Relaxed surfaces of MgSiGa2As4 (I-42m)

Miller indices refer to the conventional cell with roughly a = 5.7 Å, c = 11.3 Å. A slab's termination, or an adsorbate's site, needn't be the most stable one. Unless it was free, the lattice is the bulk crystal's, which may come from another functional.

A (110) slab (12 As, 6 Ga, 3 Mg and 3 Si atoms), relaxed in r2SCAN+rVV10 with the first 8 atoms held:
24
Lattice="6.8692 0 0 -2.0532 6.5552 0 0 0 24.6166" pbc="T T F"
Si 0 0 11.227
As 0.012 2.354 11.227
Mg 2.408 3.278 11.227
As 2.573 5.84 11.227
As -0.938 5.736 13.132
Ga 3.435 0 13.261
Ga -1.027 3.278 13.261
As 3.523 2.458 13.39
As 0.007 2.729 6.975
As 2.214 5.733 6.975
Mg 6.605 0.194 7.457
Si 2.032 3.554 7.61
As 3.527 2.456 8.984
Ga -1.002 3.273 9.162
Ga 1.393 6.533 9.162
As -0.927 5.728 9.337
As 0.184 2.503 15.261
Si 2.417 3.271 15.327
As 2.482 5.632 15.261
Mg -1.953 6.481 15.454
Ga 3.062 0.12 16.877
Ga 5.616 3.597 16.877
As 3.393 2.554 17.36
As -0.987 5.772 17.819

A (102) slab (24 As, 12 Ga, 6 Mg and 6 Si atoms), relaxed in r2SCAN+rVV10:
48
Lattice="5.7517 0 0 0 15.9658 0 0 0 24.4179" pbc="T T F"
As 4.575 6.075 6.815
As 4.038 2.175 6.87
As 4.299 9.834 7.138
As 4.108 13.788 7.106
Mg 5.394 0.053 7.496
Ga 5.435 3.925 7.665
Si 5.471 7.931 7.761
Ga 5.452 11.907 7.778
Mg 3.009 5.907 8.954
Ga 3.058 1.885 9.089
Si 2.969 13.906 9.137
Ga 2.916 9.908 9.222
As 1.604 11.961 9.244
As 1.609 15.835 9.191
As 1.496 3.832 9.3
As 1.449 7.947 9.275
As 4.517 1.896 11.102
As 4.271 13.908 11.128
Si 0.098 3.84 11.209
As 4.455 5.757 11.153
Ga 0.122 15.795 11.183
Ga 0.056 7.801 11.34
As 4.298 9.743 11.264
Mg 0.053 11.843 11.322
Mg 2.929 1.746 13.096
Ga 2.932 5.788 13.078
As 1.422 3.845 13.154
Si 2.974 9.749 13.209
Ga 2.997 13.759 13.235
As 1.58 7.832 13.265
As 1.641 11.692 13.316
As 1.395 15.646 13.29
As 4.325 5.642 15.142
As 4.371 9.757 15.118
As 4.48 1.627 15.174
Ga 0.04 3.68 15.196
As 4.485 13.719 15.227
Ga 0.183 11.704 15.329
Si 0.093 15.648 15.281
Mg 0.133 7.681 15.464
Ga 2.576 1.682 16.64
Si 2.595 5.658 16.657
Ga 2.559 9.664 16.753
Mg 2.518 13.536 16.921
As 1.424 3.754 17.28
As 1.232 15.767 17.312
As 1.162 11.413 17.548
As 1.7 7.514 17.603

A (001) slab (12 As, 6 Ga, 3 Mg and 3 Si atoms), relaxed in r2SCAN+rVV10:
24
Lattice="5.7517 0 0 0 5.7517 0 0 0 30.9273" pbc="T T F"
As 3.987 1.427 8.398
Ga 0 2.876 8.368
As 1.764 4.325 8.398
Mg 0 0 9.831
Si 2.876 2.876 9.946
As 1.512 1.518 11.309
As 4.239 4.233 11.309
Ga 2.876 0 12.693
Ga 0 2.876 12.699
As 4.402 1.349 14.081
As 1.35 4.403 14.081
Si 0 0 15.464
Mg 2.876 2.876 15.464
As 1.35 1.349 16.846
As 4.402 4.403 16.846
Ga 2.876 0 18.234
Ga 0 2.876 18.228
As 4.239 1.518 19.618
As 1.512 4.233 19.618
Si 2.876 2.876 20.982
Mg 0 0 21.096
As 1.764 1.427 22.53
As 3.987 4.325 22.53
Ga 0 2.876 22.559

A (103) slab (32 As, 16 Ga, 8 Mg and 8 Si atoms), relaxed in r2SCAN+rVV10 with the first 22 atoms held:
64
Lattice="10.6466 0 0 3.1073 11.0757 0 0 0 26.7444" pbc="T T F"
As 4.211 0.407 11.48
As 5.765 5.945 11.48
Mg 7.31 3.923 11.819
Mg 8.864 9.461 11.819
As 9.682 4.846 12.158
As 11.236 10.383 12.158
Ga 11.08 2.865 12.596
Ga 12.634 8.403 12.596
As 2.756 3.612 12.935
As 4.31 9.15 12.935
Si 4.203 1.808 13.372
Si 5.757 7.346 13.372
As 6.378 2.596 13.81
As 7.931 8.134 13.81
Ga 7.973 0.75 14.149
Ga 9.526 6.288 14.149
As 10.197 1.714 14.586
As 11.75 7.252 14.586
Mg 2.649 5.23 14.925
Mg 4.203 10.768 14.925
As 3.468 0.615 15.264
As 5.021 6.153 15.264
As 5.083 0.191 7.48
As 5.996 5.148 7.796
Si 2.87 0.067 8.069
As 11.91 10.417 8.147
As 10.402 4.697 8.173
Ga 9.659 9.575 8.434
Ga 8.076 4.014 8.495
Mg 1.491 2.644 8.601
As 4.078 3.834 8.879
Mg 2.734 8.534 8.963
As 5.26 9.116 8.98
Ga 6.545 7.003 9.417
Ga 5.088 1.684 9.515
As 8.891 7.74 9.8
As 7.429 2.212 9.931
Si 8.912 0.43 10.224
Si 10.43 5.934 10.177
As 0.421 1.335 10.645
As 1.953 6.786 10.661
Ga 3.584 4.945 11.022
Ga 5.063 10.536 11.066
Ga 6.351 4.169 15.713
Ga 8.039 9.706 15.682
As 8.675 4.93 16.083
As 10.341 10.486 16.119
Si 10.012 3.037 16.542
Si 11.784 8.618 16.542
As 1.576 3.824 16.822
As 3.373 9.336 16.933
Ga 3.333 2.18 17.211
Ga 4.964 7.451 17.332
As 5.338 3.458 17.838
Mg 9.067 6.8 17.812
As 7.152 8.585 17.78
Mg 6.842 1.114 18.114
Ga 2.135 5.675 18.241
Ga 0.354 0.243 18.308
As 9.341 2.001 18.536
As 11.344 7.593 18.626
Si 7.461 10.731 18.65
As 4.468 5.563 18.948
As 2.525 0.912 19.234
